Relaxed crystal structures

HfCrAs (P-62m), relaxed in r2SCAN:
{"group": "P-62m", "cell": {"a": 6.74, "c": 3.732}, "sites": [["Hf", "3g", 0.5886, 0, 0.5], ["Cr", "3f", 0.2479, 0, 0], ["As", "2c", "1/3", "2/3", 0], ["As", "1b", 0, 0, 0.5]]}

HfCrAs (Pnma), relaxed in r2SCAN:
{"group": "Pnma", "cell": {"a": 6.54, "b": 3.821, "c": 7.836}, "sites": [["Hf", "4c", 0.0302, 0.25, 0.6722], ["Cr", "4c", 0.1379, 0.25, 0.057], ["As", "4c", 0.2636, 0.25, 0.364]]}

ZrCrAs (Pnma), relaxed in r2SCAN:
{"group": "Pnma", "cell": {"a": 6.626, "b": 3.861, "c": 7.902}, "sites": [["Zr", "4c", 0.0294, 0.25, 0.6728], ["Cr", "4c", 0.1364, 0.25, 0.0571], ["As", "4c", 0.2638, 0.25, 0.3653]]}

Zr2VCrAs2 (Pmc21), relaxed in r2SCAN:
{"group": "Pmc2_1", "cell": {"a": 3.725, "b": 8.05, "c": 6.734}, "sites": [["Zr", "2a", 0, 0.4203, 0.032], ["Zr", "2b", 0.5, 0.0797, 0.9626], ["Cr", "2a", 0, 0.8076, 0.1255], ["V", "2b", 0.5, 0.6904, 0.8623], ["As", "2a", 0, 0.1101, 0.2576], ["As", "2b", 0.5, 0.384, 0.7351]]}

Hf4CrNi3As4 (Pm), relaxed in r2SCAN:
{"group": "Pm", "cell": {"a": 6.497, "b": 3.771, "c": 7.486, "beta": 91.24}, "sites": [["Hf", "1a", 0.025, 0, 0.682], ["Hf", "1a", 0.5362, 0, 0.8246], ["Hf", "1b", 0.987, 0.5, 0.3306], ["Hf", "1b", 0.4803, 0.5, 0.1812], ["Cr", "1a", 0.1499, 0, 0.069], ["Ni", "1a", 0.6631, 0, 0.4325], ["Ni", "1b", 0.8608, 0.5, 0.9409], ["Ni", "1b", 0.3486, 0.5, 0.5755], ["As", "1a", 0.2866, 0, 0.3905], ["As", "1a", 0.777, 0, 0.1276], ["As", "1b", 0.7266, 0.5, 0.6207], ["As", "1b", 0.2392, 0.5, 0.8768]]}

Zr4CrCo3As4 (Pm), relaxed in PBEsol:
{"group": "Pm", "cell": {"a": 6.466, "b": 3.803, "c": 7.311, "beta": 90.5}, "sites": [["Zr", "1a", 0.022, 0, 0.678], ["Zr", "1a", 0.5246, 0, 0.8103], ["Zr", "1b", 0.9842, 0.5, 0.3169], ["Zr", "1b", 0.4802, 0.5, 0.1833], ["Cr", "1a", 0.1449, 0, 0.0597], ["Co", "1a", 0.6435, 0, 0.4378], ["Co", "1b", 0.8609, 0.5, 0.935], ["Co", "1b", 0.3643, 0.5, 0.5596], ["As", "1a", 0.2788, 0, 0.3837], ["As", "1a", 0.7733, 0, 0.1153], ["As", "1b", 0.7305, 0.5, 0.6129], ["As", "1b", 0.2324, 0.5, 0.8721]]}

Zr2VCrAs2 (Immm), relaxed in r2SCAN:
{"group": "Immm", "cell": {"a": 3.894, "b": 3.683, "c": 14.116}, "sites": [["Zr", "4i", 0, 0, 0.3256], ["V", "2b", 0, 0.5, 0.5], ["Cr", "2d", 0.5, 0, 0.5], ["As", "4i", 0, 0, 0.1267]]}

Zr4V3CrAs4 (Pmmm), relaxed in r2SCAN:
{"group": "Pmmm", "cell": {"a": 3.838, "b": 3.72, "c": 14.173}, "sites": [["Zr", "2q", 0, 0, 0.3261], ["Zr", "2t", 0.5, 0.5, 0.1744], ["V", "1b", 0.5, 0, 0], ["V", "1d", 0.5, 0, 0.5], ["V", "1g", 0, 0.5, 0.5], ["Cr", "1e", 0, 0.5, 0], ["As", "2q", 0, 0, 0.1267], ["As", "2t", 0.5, 0.5, 0.3725]]}

Zr3V2CrAs3 (I4/mmm), relaxed in PBEsol:
{"group": "I4/mmm", "cell": {"a": 3.732, "c": 41.598}, "sites": [["Zr", "4e", 0, 0, 0.108], ["Zr", "4e", 0, 0, 0.2239], ["Zr", "4e", 0, 0, 0.4444], ["V", "8g", 0, 0.5, 0.1659], ["Cr", "4c", 0, 0.5, 0], ["As", "4e", 0, 0, 0.0405], ["As", "4e", 0, 0, 0.2915], ["As", "4e", 0, 0, 0.3768]]}

Zr4V3CrAs4 (Pm), relaxed in r2SCAN:
{"group": "Pm", "cell": {"a": 6.775, "b": 3.666, "c": 8.102, "beta": 89.68}, "sites": [["Zr", "1a", 0.036, 0, 0.668], ["Zr", "1a", 0.5327, 0, 0.8296], ["Zr", "1b", 0.9552, 0.5, 0.3288], ["Zr", "1b", 0.4598, 0.5, 0.1674], ["Cr", "1a", 0.1232, 0, 0.0561], ["V", "1a", 0.622, 0, 0.4402], ["V", "1b", 0.8641, 0.5, 0.9378], ["V", "1b", 0.3666, 0.5, 0.5559], ["As", "1a", 0.2535, 0, 0.3585], ["As", "1a", 0.7553, 0, 0.1371], ["As", "1b", 0.7367, 0.5, 0.6349], ["As", "1b", 0.2359, 0.5, 0.8623]]}

Zr4V3CrAs4 (P21/m), relaxed in r2SCAN:
{"group": "P2_1/m", "cell": {"a": 13.542, "b": 3.666, "c": 8.1, "beta": 89.82}, "sites": [["Zr", "2e", 0.021, 0.25, 0.6698], ["Zr", "2e", 0.2692, 0.25, 0.8338], ["Zr", "2e", 0.52, 0.25, 0.6683], ["Zr", "2e", 0.7678, 0.25, 0.8282], ["Cr", "2e", 0.0651, 0.25, 0.0592], ["V", "2e", 0.3131, 0.25, 0.4432], ["V", "2e", 0.5636, 0.25, 0.0573], ["V", "2e", 0.8145, 0.25, 0.4411], ["As", "2e", 0.1286, 0.25, 0.3627], ["As", "2e", 0.3796, 0.25, 0.1394], ["As", "2e", 0.6296, 0.25, 0.3603], ["As", "2e", 0.8797, 0.25, 0.1354]]}

Zr4V3CrAs4 (P4/mmm), relaxed in r2SCAN:
{"group": "P4/mmm", "cell": {"a": 3.778, "c": 28.357}, "sites": [["Zr", "2g", 0, 0, 0.1635], ["Zr", "2g", 0, 0, 0.3369], ["Zr", "2h", 0.5, 0.5, 0.0878], ["Zr", "2h", 0.5, 0.5, 0.4133], ["Cr", "2f", 0, 0.5, 0], ["V", "4i", 0, 0.5, 0.2501], ["V", "2e", 0, 0.5, 0.5], ["As", "2g", 0, 0, 0.0636], ["As", "2g", 0, 0, 0.4363], ["As", "2h", 0.5, 0.5, 0.1865], ["As", "2h", 0.5, 0.5, 0.3137]]}

Zr4V3CrAs4 (Pm), relaxed in PBEsol:
{"group": "Pm", "cell": {"a": 6.684, "b": 3.606, "c": 7.947, "beta": 90.04}, "sites": [["Zr", "1a", 0.038, 0, 0.667], ["Zr", "1a", 0.5345, 0, 0.8281], ["Zr", "1b", 0.9499, 0.5, 0.3261], ["Zr", "1b", 0.4497, 0.5, 0.1645], ["Cr", "1a", 0.115, 0, 0.0496], ["V", "1a", 0.6168, 0, 0.4395], ["V", "1b", 0.8724, 0.5, 0.9432], ["V", "1b", 0.3661, 0.5, 0.5524], ["As", "1a", 0.2484, 0, 0.355], ["As", "1a", 0.7502, 0, 0.1347], ["As", "1b", 0.7365, 0.5, 0.6357], ["As", "1b", 0.2365, 0.5, 0.8615]]}
